Relaxed structures: P42/mnm SnO2(100) on Pnma YScO3(001)

3 cells of SnO2(100) on 1 of YScO3(001), with [01-1] along [100]; the film is strained by +1.6% and −2.9% in the plane and +1.0% along its normal. The learned potential PET-MAD placed the film on the substrate, for up to three pairs of terminations. DFT then relaxed up to 6 Å on each side of the interface, with the rest of the substrate held and the rest of the film rigid, and the same atoms of each slab alone.

The strained slab of P42/mnm SnO2(100) alone (48 O and 24 Sn atoms), relaxed in r2SCAN+rVV10:
72
Lattice="5.7148 0 0 0 7.8883 0 0 0 32" pbc="T T F"
O 2.35 1.604 6.565
O 0.444 4.233 6.566
O 4.254 6.863 6.565
Sn 0.898 2.564 7.582
Sn 4.707 5.193 7.582
Sn 2.803 7.823 7.581
O 0.948 0.625 8.443
O 4.758 3.255 8.442
O 2.852 5.884 8.442
O 3.865 0.66 9.132
O 1.96 3.289 9.132
O 0.055 5.919 9.132
Sn 3.696 2.529 10.011
Sn 1.79 5.159 10.011
Sn 5.6 7.788 10.011
O 5.397 1.744 10.921
O 3.492 4.373 10.921
O 1.587 7.003 10.92
O 2.536 1.74 11.488
O 0.631 4.37 11.488
O 4.441 6.999 11.488
Sn 0.844 2.533 12.403
Sn 4.653 5.162 12.403
Sn 2.748 7.792 12.403
O 1.079 0.719 13.354
O 4.889 3.348 13.354
O 2.984 5.978 13.354
O 3.939 0.72 13.851
O 2.034 3.35 13.851
O 0.129 5.979 13.851
Sn 3.7 2.531 14.803
Sn 1.796 5.161 14.803
Sn 5.605 7.79 14.803
O 5.371 1.718 15.752
O 3.466 4.348 15.752
O 1.561 6.977 15.752
O 2.512 1.717 16.252
O 0.607 4.347 16.252
O 4.417 6.976 16.252
Sn 0.844 2.533 17.203
Sn 4.653 5.162 17.203
Sn 2.748 7.792 17.203
O 1.079 0.719 18.153
O 4.889 3.348 18.153
O 2.984 5.978 18.153
O 3.939 0.72 18.649
O 2.034 3.35 18.649
O 0.129 5.979 18.649
Sn 3.7 2.531 19.602
Sn 1.796 5.161 19.602
Sn 5.605 7.79 19.602
O 5.392 1.74 20.515
O 3.487 4.369 20.515
O 1.582 6.999 20.515
O 2.538 1.744 21.086
O 0.633 4.373 21.086
O 4.442 7.003 21.086
Sn 0.836 2.528 21.997
Sn 4.646 5.157 21.997
Sn 2.741 7.787 21.997
O 1.009 0.662 22.875
O 4.819 3.292 22.875
O 2.914 5.921 22.875
O 3.806 0.628 23.564
O 1.901 3.257 23.564
O 5.711 5.887 23.564
Sn 3.748 2.566 24.428
Sn 1.843 5.195 24.428
Sn 5.653 7.825 24.428
O 5.189 1.6 25.449
O 3.284 4.229 25.449
O 1.379 6.859 25.449
